Relaxed point defects in TiSn7O16 (Immm)

Each is one defect in a periodic cell, named by the atoms that it adds and removes. Nearby atoms may have rearranged, and its site needn't be the most stable one. Unless it was free, the lattice is the bulk crystal's, which may come from another functional.

Co in place of one Sn atom (CoO64Sn27Ti4, charge -1), loosely relaxed in r2SCAN:
96
Lattice="-6.7002 6.7077 0 6.7002 6.7077 0 0 0 -12.6912" pbc="T T T"
O -1.31 3.334 -12.68
O 1.31 3.334 -12.68
Sn -3.35 3.353 -12.689
O -2.015 6.706 -12.672
Ti 0.001 6.708 -12.673
O 2.016 6.706 -12.672
Sn -3.35 10.06 -12.688
O -1.309 10.079 -12.68
O 1.309 10.08 -12.68
Ti 0.001 0.003 -12.544
O 0 5.421 -11.18
O 0 7.993 -11.181
O 0 1.235 -11.088
Sn 0 3.32 -11.1
O -3.361 4.655 -11.094
O 3.361 4.655 -11.094
Sn -3.412 6.706 -11.097
Sn 3.412 6.706 -11.097
O -3.361 8.757 -11.094
O 3.361 8.757 -11.095
Sn 0 10.096 -11.101
O 0 12.18 -11.088
O -1.31 3.388 -9.523
O 1.31 3.388 -9.523
Sn 3.35 3.353 -9.491
O -4.746 6.706 -9.522
O -2.076 6.707 -9.518
Sn 0 6.707 -9.546
O 2.076 6.707 -9.518
O 4.745 6.706 -9.522
Co 6.7 6.707 -9.53
O -1.31 10.024 -9.523
O 1.31 10.025 -9.523
Sn 3.35 10.059 -9.491
O 0 1.255 -8.041
O 0 5.385 -7.951
O 0 8.028 -7.95
O 0 12.157 -8.042
Sn 0 3.301 -7.936
O -3.361 4.627 -7.856
O 3.361 4.627 -7.856
Sn -3.416 6.706 -7.949
Sn 3.417 6.706 -7.95
O -3.361 8.785 -7.856
O 3.361 8.785 -7.855
Sn 0.001 10.111 -7.936
O -1.346 3.331 -6.358
O 1.346 3.331 -6.358
Ti -3.35 3.353 -6.359
O -2.052 6.706 -6.373
Sn 0 6.706 -6.366
O 2.052 6.706 -6.373
Sn 6.7 6.707 -6.41
Ti -3.35 10.06 -6.359
O -1.346 10.082 -6.359
O 1.347 10.083 -6.358
O -4.665 6.706 -6.337
O 4.665 6.706 -6.337
O 0 1.293 -4.762
Sn 0 3.341 -4.785
O -3.336 4.63 -4.84
O 3.337 4.63 -4.841
O 0 5.4 -4.756
Sn -3.339 6.706 -4.777
Sn 3.339 6.707 -4.777
O 0 8.012 -4.756
O -3.337 8.782 -4.841
O 3.337 8.783 -4.841
Sn 0 10.071 -4.785
O 0 12.118 -4.763
O -1.303 3.352 -3.179
O 1.303 3.352 -3.178
O -4.64 6.707 -3.176
O -2.044 6.707 -3.169
O 2.044 6.707 -3.169
O 4.64 6.707 -3.176
Sn -3.35 10.06 -3.21
O -1.303 10.06 -3.18
O 1.303 10.059 -3.18
Sn 3.35 10.06 -3.21
Sn 0 6.707 -3.137
Sn 0 13.413 -3.122
Sn 0 3.33 -1.573
O -3.343 4.654 -1.599
O 3.343 4.654 -1.599
Sn -3.352 6.706 -1.559
Sn 3.352 6.706 -1.56
O -3.343 8.758 -1.599
O 3.343 8.759 -1.599
Sn 0 10.084 -1.575
O 0 1.277 -1.499
O 0 5.419 -1.505
O 0 7.994 -1.505
O 0 12.135 -1.503
O -4.707 6.707 0.001
O 4.707 6.707 0

Co in place of one Sn atom (CoO64Sn27Ti4, charge +1, atomic moments summing to 1.9 μB), loosely relaxed in r2SCAN:
96
Lattice="-6.7002 6.7077 0 6.7002 6.7077 0 0 0 -12.6912" pbc="T T T"
O 3.353 4.578 -11.253
O -3.348 8.836 -11.255
O 0.024 1.282 -11.191
O 0.024 5.423 -11.191
O -0.02 7.989 -11.191
O -0.02 12.131 -11.191
Sn 0.038 3.352 -11.113
O -3.348 4.659 -11.104
Sn -3.348 6.717 -11.146
Sn 3.352 6.695 -11.147
O 3.353 8.754 -11.104
Sn -0.034 10.06 -11.114
Sn -6.698 6.707 -9.556
Sn 0.002 6.706 -9.556
Sn -3.348 3.352 -9.495
O -1.289 3.353 -9.532
O 1.323 3.352 -9.527
O 2.059 6.651 -9.547
O 4.646 6.651 -9.548
O -4.642 6.762 -9.547
O -2.054 6.762 -9.548
Sn -3.347 10.061 -9.523
O -1.317 10.06 -9.527
O 1.294 10.06 -9.532
O -0.014 1.302 -7.954
O -0.014 5.403 -7.954
O 0.018 8.01 -7.954
O 0.018 12.111 -7.954
Sn -0.004 3.352 -7.917
O -3.347 4.638 -7.867
O 3.353 4.624 -7.876
Sn -3.347 6.715 -7.927
Sn 3.353 6.698 -7.927
O -3.347 8.79 -7.877
O 3.353 8.775 -7.868
Sn 0.01 10.06 -7.917
Ti -3.347 3.352 -6.347
O -1.353 3.352 -6.347
O 1.347 3.352 -6.347
Sn -6.697 6.706 -6.347
O -4.658 6.72 -6.348
O -2.036 6.72 -6.347
Sn 0.003 6.707 -6.347
O 2.042 6.693 -6.347
O 4.664 6.693 -6.347
Ti -3.347 10.06 -6.347
O -1.342 10.06 -6.347
O 1.359 10.06 -6.347
Sn -0.004 3.352 -4.777
O -3.348 4.637 -4.827
O 3.352 4.623 -4.818
Sn -3.348 6.715 -4.767
Sn 3.352 6.697 -4.767
O -3.348 8.789 -4.818
O 3.352 8.775 -4.827
Sn 0.01 10.06 -4.777
O -0.013 1.302 -4.74
O -0.013 5.403 -4.741
O 0.019 8.009 -4.74
O 0.019 12.111 -4.74
Sn -3.348 3.353 -3.2
O -1.29 3.353 -3.162
O 1.323 3.353 -3.167
Sn -3.348 10.059 -3.171
O -1.318 10.061 -3.168
O 1.294 10.06 -3.162
Sn -6.698 6.707 -3.138
Sn 0.002 6.706 -3.138
O 2.059 6.651 -3.147
O 4.646 6.65 -3.147
O -4.642 6.761 -3.147
O -2.054 6.761 -3.147
Sn 0.038 3.353 -1.582
O -3.348 4.659 -1.59
O 3.353 8.754 -1.59
Sn -0.034 10.06 -1.58
O 0.024 1.282 -1.503
O 0.024 5.423 -1.503
Sn -3.348 6.718 -1.548
Sn 3.352 6.696 -1.547
O -0.02 7.989 -1.503
O -0.019 12.131 -1.503
O 3.353 4.577 -1.44
O -3.348 8.834 -1.442
Sn -3.348 3.352 -0.002
O -1.252 3.353 -0.002
O 1.466 3.353 -0.002
Ti -6.699 6.706 -0.001
O -4.703 6.688 -0.001
O -1.992 6.688 -0.001
Ti 0 6.707 -0.001
O 1.996 6.725 -0.002
O 4.709 6.725 -0.002
Co -3.349 10.061 -0.002
O -1.461 10.06 -0.002
O 1.257 10.06 -0.002

Co in place of one Sn atom (CoO64Sn27Ti4, charge -2, atomic moments summing to 3 μB), loosely relaxed in r2SCAN:
96
Lattice="-6.7002 6.7077 0 6.7002 6.7077 0 0 0 -12.6912" pbc="T T T"
O -2.008 6.706 -12.681
Ti 0 6.707 -12.682
O 2.008 6.706 -12.681
Ti -6.7 6.707 -12.54
O 0 1.31 -11.233
O 0 5.427 -11.185
O 0 7.986 -11.185
O 0 12.103 -11.233
Sn 0 3.34 -11.113
O -3.354 4.652 -11.099
O 3.354 4.652 -11.1
Sn -3.392 6.706 -11.098
Sn 3.392 6.707 -11.098
O -3.355 8.761 -11.1
O 3.355 8.761 -11.1
Sn 0 10.074 -11.113
Co 0 -0.001 -9.54
Sn -3.35 3.353 -9.492
O -1.308 3.393 -9.522
O 1.308 3.393 -9.522
O -4.675 6.707 -9.525
O -2.042 6.707 -9.516
Sn 0 6.707 -9.542
O 2.043 6.707 -9.516
O 4.675 6.707 -9.526
O -1.308 10.02 -9.522
O 1.308 10.02 -9.522
Sn -3.35 10.06 -9.492
O -0.001 1.314 -7.92
Sn 0 3.309 -7.919
O -3.361 4.624 -7.852
O 3.361 4.624 -7.852
O 0 5.386 -7.941
Sn -3.406 6.707 -7.948
Sn 3.407 6.707 -7.948
O 0 8.027 -7.941
O -3.361 8.788 -7.852
O 3.361 8.789 -7.852
Sn 0 10.104 -7.919
O -0.001 12.099 -7.92
Sn 0 -0.001 -6.391
Ti -3.35 3.352 -6.354
Ti 3.351 3.353 -6.354
O -2.046 6.707 -6.367
Sn 0 6.707 -6.361
O 2.047 6.706 -6.367
O -1.357 3.374 -6.334
O 1.357 3.374 -6.334
O -4.652 6.706 -6.326
O 4.653 6.706 -6.326
O -1.357 10.039 -6.334
O 1.357 10.039 -6.334
Sn 0 3.345 -4.781
O -3.349 4.633 -4.831
O 3.349 4.633 -4.831
Sn -3.339 6.706 -4.775
Sn 3.339 6.706 -4.775
O -3.349 8.78 -4.831
O 3.349 8.78 -4.831
Sn 0 10.068 -4.781
O 0 1.301 -4.745
O 0 5.405 -4.749
O 0 8.008 -4.749
O 0 12.112 -4.745
Sn -3.35 3.353 -3.21
O -1.304 3.37 -3.18
O 1.304 3.37 -3.18
O -4.637 6.707 -3.178
O -2.045 6.707 -3.167
O 2.045 6.707 -3.167
O 4.638 6.706 -3.178
O -1.305 10.043 -3.18
O 1.305 10.043 -3.18
Sn -3.35 10.06 -3.21
Sn -6.7 6.706 -3.123
Sn 0 6.707 -3.135
Sn 0 3.328 -1.577
O -3.356 4.655 -1.605
O 3.356 4.655 -1.605
Sn -3.358 6.706 -1.56
Sn 3.358 6.706 -1.56
O -3.356 8.758 -1.605
O 3.356 8.758 -1.605
Sn 0 10.085 -1.577
O 0 1.285 -1.531
O 0 5.422 -1.512
O 0 7.991 -1.512
O 0 12.127 -1.531
O -1.317 3.384 -0.008
O 1.317 3.384 -0.008
Sn 3.35 3.352 -0.002
O -4.689 6.706 -0.005
O 4.689 6.706 -0.004
O -1.317 10.029 -0.008
O 1.317 10.029 -0.008
Sn 3.35 10.06 -0.002

Co in place of one Sn atom (CoO64Sn27Ti4, atomic moments summing to 1 μB), loosely relaxed in r2SCAN:
96
Lattice="-6.7002 6.7077 0 6.7002 6.7077 0 0 0 -12.6912" pbc="T T T"
O 0.025 1.28 -11.188
O 3.352 4.591 -11.219
O 0.024 5.425 -11.188
O -0.02 7.988 -11.188
O -3.348 8.822 -11.219
O -0.019 12.133 -11.188
Sn 0.061 3.352 -11.129
O -3.348 4.668 -11.104
Sn -3.348 6.744 -11.147
Sn 3.352 6.669 -11.146
O 3.352 8.745 -11.104
Sn -0.056 10.06 -11.129
Sn -6.698 6.706 -9.559
Sn 0.002 6.706 -9.559
Sn -3.347 3.352 -9.505
O -1.287 3.352 -9.539
O 1.314 3.353 -9.513
O -4.645 6.747 -9.539
O -2.051 6.747 -9.539
O 2.055 6.666 -9.539
O 4.65 6.666 -9.539
Sn -3.347 10.061 -9.545
O -1.309 10.06 -9.513
O 1.293 10.06 -9.539
O -0.014 1.3 -7.95
O -0.014 5.404 -7.951
O 0.018 8.008 -7.95
O 0.018 12.112 -7.95
Sn -0.006 3.352 -7.921
O -3.347 4.635 -7.866
O 3.353 4.622 -7.875
Sn -3.347 6.717 -7.931
Sn 3.353 6.696 -7.932
O -3.348 8.791 -7.876
O 3.353 8.777 -7.866
Sn 0.011 10.06 -7.921
Ti -3.347 3.352 -6.347
O -1.354 3.352 -6.347
O 1.344 3.352 -6.347
Sn -6.698 6.706 -6.347
O -4.657 6.716 -6.347
O -2.038 6.716 -6.347
Sn 0.003 6.706 -6.347
O 2.043 6.697 -6.347
O 4.662 6.697 -6.347
Ti -3.347 10.06 -6.347
O -1.338 10.06 -6.347
O 1.358 10.06 -6.347
Sn -0.006 3.352 -4.774
O -3.347 4.635 -4.828
O 3.352 4.622 -4.819
Sn -3.348 6.717 -4.763
Sn 3.352 6.696 -4.763
O -3.348 8.791 -4.819
O 3.353 8.777 -4.828
Sn 0.011 10.06 -4.773
O -0.014 1.3 -4.744
O -0.014 5.404 -4.744
O 0.018 8.008 -4.744
O 0.018 12.112 -4.744
Sn -3.348 3.353 -3.19
O -1.287 3.352 -3.156
O 1.314 3.353 -3.181
O -4.645 6.747 -3.156
O -2.051 6.747 -3.155
O 2.055 6.666 -3.156
O 4.65 6.666 -3.155
O -1.309 10.06 -3.181
O 1.293 10.06 -3.155
Sn -6.698 6.706 -3.135
Sn 0.002 6.706 -3.135
Sn -3.348 10.061 -3.149
Sn 0.061 3.352 -1.566
O -3.348 4.668 -1.591
O 3.353 8.745 -1.591
Sn -0.056 10.06 -1.566
O 0.024 1.28 -1.507
O 3.352 4.591 -1.475
O 0.024 5.425 -1.506
Sn -3.349 6.744 -1.548
Sn 3.352 6.669 -1.548
O -0.02 7.988 -1.506
O -3.348 8.822 -1.475
O -0.02 12.133 -1.506
Sn -3.348 3.353 -0.002
O -1.257 3.352 -0.002
O 1.463 3.352 -0.002
Ti -6.699 6.706 -0.002
O -4.707 6.682 -0.002
O -1.987 6.683 -0.002
Ti 0 6.707 -0.002
O 1.993 6.731 -0.002
O 4.712 6.731 -0.002
Co -3.348 10.06 -0.002
O -1.458 10.06 -0.002
O 1.262 10.06 -0.002

Co in place of one Sn atom (CoO64Sn27Ti4, charge +3, atomic moments summing to 1.9 μB), loosely relaxed in r2SCAN:
96
Lattice="-6.7002 6.7077 0 6.7002 6.7077 0 0 0 -12.6912" pbc="T T T"
O -1.311 3.341 -12.687
O 1.31 3.366 -12.686
Sn 3.35 3.361 -12.686
O -4.696 6.708 -12.668
O -2.005 6.708 -12.67
O 1.994 6.707 -12.683
O 4.706 6.707 -12.684
O 1.31 10.049 -12.686
O -1.311 10.074 -12.687
Sn 3.35 10.054 -12.686
O 0.036 1.272 -11.155
O -0.042 5.435 -11.156
O -0.042 7.98 -11.156
O 0.037 12.143 -11.156
Sn 0 3.354 -11.109
O 3.35 4.649 -11.079
O -3.349 4.679 -11.085
Sn -3.35 6.708 -11.079
Sn 3.351 6.707 -11.11
O -3.349 8.737 -11.085
O 3.35 8.766 -11.08
Sn -0.001 10.062 -11.109
O 1.306 3.329 -9.51
Sn -3.351 3.391 -9.487
O -1.308 3.378 -9.51
Sn -6.693 6.708 -9.532
Sn -0.007 6.708 -9.531
O 2.047 6.708 -9.508
O 4.653 6.708 -9.507
Sn -3.351 10.023 -9.486
O -1.308 10.038 -9.51
O 1.307 10.087 -9.51
O -4.574 6.708 -9.353
O -2.127 6.709 -9.353
O -0.021 1.311 -7.945
Sn -0.001 3.354 -7.919
O -3.349 4.804 -7.872
O 0.017 5.397 -7.945
Co -3.35 6.704 -7.922
Sn 3.35 6.706 -7.927
O 0.018 8.019 -7.945
O -3.349 8.615 -7.869
Sn -0.001 10.062 -7.919
O -0.02 12.105 -7.945
O 3.352 4.564 -7.846
O 3.352 8.852 -7.847
O -4.576 6.707 -6.517
O -2.124 6.707 -6.517
O 1.359 3.333 -6.357
O -1.361 3.375 -6.355
Sn -6.697 6.708 -6.373
Sn -0.004 6.708 -6.374
O 2.043 6.708 -6.355
O 4.656 6.707 -6.354
O -1.36 10.04 -6.355
O 1.36 10.082 -6.357
Ti 3.349 3.357 -6.314
Ti 3.349 10.048 -6.309
O 0.05 1.298 -4.782
Sn 0 3.354 -4.783
O 3.348 4.611 -4.845
O -3.353 4.654 -4.843
O -0.05 5.41 -4.783
Sn -3.349 6.707 -4.803
Sn 3.35 6.704 -4.776
O -0.05 8.006 -4.783
O -3.353 8.759 -4.843
O 3.348 8.801 -4.845
Sn -0.001 10.062 -4.783
O 0.05 12.117 -4.782
O -1.303 3.339 -3.182
Sn -3.35 3.369 -3.194
O 1.301 3.369 -3.182
Sn -6.692 6.708 -3.154
O -4.647 6.707 -3.192
O -2.053 6.707 -3.191
Sn -0.009 6.708 -3.154
O 2.04 6.707 -3.188
O 4.659 6.707 -3.188
Sn -3.35 10.047 -3.195
O 1.301 10.046 -3.182
O -1.302 10.076 -3.182
Sn -0.001 3.354 -1.578
O -3.352 4.662 -1.587
O 3.349 4.662 -1.599
Sn -3.351 6.708 -1.57
Sn 3.35 6.708 -1.576
O -3.352 8.754 -1.587
O 3.349 8.754 -1.599
Sn -0.001 10.062 -1.578
O 0.015 1.275 -1.508
O -0.011 5.432 -1.508
O -0.011 7.983 -1.508
O 0.015 12.14 -1.508
Ti -6.691 6.708 -0.005
Ti -0.009 6.708 -0.005

Co in place of one Sn atom (CoO64Sn27Ti4, charge +2, atomic moments summing to 2.7 μB), loosely relaxed in r2SCAN:
96
Lattice="-6.7002 6.7077 0 6.7002 6.7077 0 0 0 -12.6912" pbc="T T T"
O -1.311 3.34 -12.686
O 1.31 3.366 -12.686
Sn 3.35 3.362 -12.688
O -4.695 6.708 -12.668
O -2.007 6.708 -12.669
O 1.993 6.708 -12.682
O 4.707 6.707 -12.683
O 1.31 10.049 -12.686
O -1.311 10.075 -12.686
Sn 3.35 10.053 -12.687
O 0.039 1.273 -11.153
O -0.042 5.435 -11.153
O -0.043 7.981 -11.153
O 0.039 12.143 -11.153
Sn -0.001 3.354 -11.11
O 3.349 4.648 -11.077
O -3.349 4.678 -11.084
Sn -3.35 6.708 -11.082
Sn 3.35 6.707 -11.115
O -3.349 8.738 -11.084
O 3.35 8.767 -11.077
Sn -0.001 10.062 -11.11
O 1.306 3.332 -9.51
Sn -3.351 3.391 -9.487
O -1.307 3.375 -9.51
Sn -6.693 6.708 -9.534
Sn -0.007 6.708 -9.534
O 2.048 6.708 -9.508
O 4.652 6.708 -9.507
Sn -3.351 10.024 -9.486
O -1.307 10.041 -9.51
O 1.306 10.083 -9.509
O -4.573 6.708 -9.352
O -2.129 6.708 -9.351
O -0.021 1.31 -7.945
Sn -0.001 3.354 -7.919
O -3.349 4.787 -7.867
O 0.019 5.398 -7.946
Co -3.351 6.705 -7.919
Sn 3.349 6.707 -7.927
O 0.019 8.017 -7.945
O -3.349 8.631 -7.865
Sn -0.001 10.062 -7.919
O -0.02 12.106 -7.945
O 3.35 4.569 -7.846
O 3.351 8.847 -7.846
O -4.575 6.707 -6.516
O -2.125 6.707 -6.514
O 1.356 3.333 -6.355
O -1.358 3.375 -6.354
Sn -6.692 6.708 -6.373
Sn -0.009 6.708 -6.373
O 2.041 6.708 -6.355
O 4.658 6.708 -6.355
O -1.357 10.041 -6.354
O 1.357 10.082 -6.355
Ti -3.351 3.359 -6.321
Ti -3.351 10.048 -6.325
O 0.05 1.298 -4.781
Sn 0 3.354 -4.781
O 3.349 4.612 -4.848
O -3.353 4.653 -4.843
O -0.05 5.41 -4.781
Sn -3.349 6.707 -4.804
Sn 3.35 6.705 -4.775
O -0.051 8.005 -4.781
O -3.352 8.761 -4.843
O 3.349 8.801 -4.848
Sn -0.001 10.062 -4.78
O 0.051 12.118 -4.781
O -1.303 3.338 -3.183
Sn -3.351 3.362 -3.195
O 1.301 3.369 -3.182
Sn -6.691 6.708 -3.151
O -4.646 6.707 -3.194
O -2.054 6.707 -3.193
Sn -0.01 6.708 -3.151
O 2.04 6.708 -3.188
O 4.659 6.707 -3.188
O 1.301 10.045 -3.183
Sn -3.351 10.054 -3.197
O -1.302 10.077 -3.183
Sn -0.001 3.354 -1.577
O -3.351 4.66 -1.59
O 3.349 4.662 -1.6
Sn -3.351 6.708 -1.568
Sn 3.35 6.708 -1.572
O -3.351 8.756 -1.591
O 3.349 8.753 -1.6
Sn -0.001 10.062 -1.578
O 0.015 1.276 -1.51
O -0.013 5.431 -1.51
O -0.013 7.984 -1.51
O 0.015 12.139 -1.51
Ti -6.689 6.708 -0.007
Ti -0.01 6.708 -0.007
